Relaxed structures from a DFT study of perovskite SrTiO3; (001) film clamped to the lattice of LaNiO3

They can include metastable forms, forms that only their symmetry keeps from distorting, and reference structures, such as a clean host or a free molecule. Many lattices were held, and may come from another functional. Learned potentials proposed many of the starting structures, and made any amorphous part.

A crystal, started in the perovskite structure (SrTiO3), loosely relaxed in PBEsol while clamped as a (001) film:
{"group": "Cmce", "cell": {"a": 7.591, "b": 7.974, "c": 7.591}, "sites": [["O", "8d", 0.2129, 0, 0.5], ["O", "8e", 0.25, 0.2461, 0.75], ["O", "8f", 0, 0.005, 0.213], ["Sr", "8f", 0, 0.2499, 0.4979], ["Ti", "8e", 0.25, 0.0078, 0.75]]}

A crystal, started in the perovskite structure (SrTiO3), loosely relaxed in PBEsol while clamped as a (001) film:
{"group": "P4bm", "cell": {"a": 5.368, "c": 4.014}, "sites": [["O", "2a", 0, 0, 0.0122], ["O", "4c", 0.2201, 0.7201, 0.5113], ["Sr", "2b", 0, 0.5, 0.9868], ["Ti", "2a", 0, 0, 0.4755]]}

A crystal, started in the perovskite structure (SrTiO3), relaxed in PBEsol while clamped as a (001) film:
{"group": "I4cm", "cell": {"a": 5.368, "c": 8.011}, "sites": [["O", "4a", 0, 0, 0.0052], ["O", "8c", 0.214, 0.286, 0.2542], ["Sr", "4b", 0, 0.5, 0.495], ["Ti", "4a", 0, 0, 0.2385]]}

A crystal, started in the perovskite structure (SrTiO3), relaxed in r2SCAN+rVV10 while clamped as a (001) film:
{"group": "I4cm", "cell": {"a": 5.382, "c": 8.003}, "sites": [["O", "4a", 0, 0, 0.005], ["O", "8c", 0.218, 0.282, 0.2539], ["Sr", "4b", 0, 0.5, 0.4952], ["Ti", "4a", 0, 0, 0.2393]]}

A crystal, started in the perovskite structure (SrTiO3), relaxed in LDA while clamped as a (001) film:
{"group": "I4cm", "cell": {"a": 5.316, "c": 7.915}, "sites": [["O", "4a", 0, 0, 0.0033], ["O", "8c", 0.2111, 0.2889, 0.2532], ["Sr", "4b", 0, 0.5, 0.4966], ["Ti", "4a", 0, 0, 0.241]]}
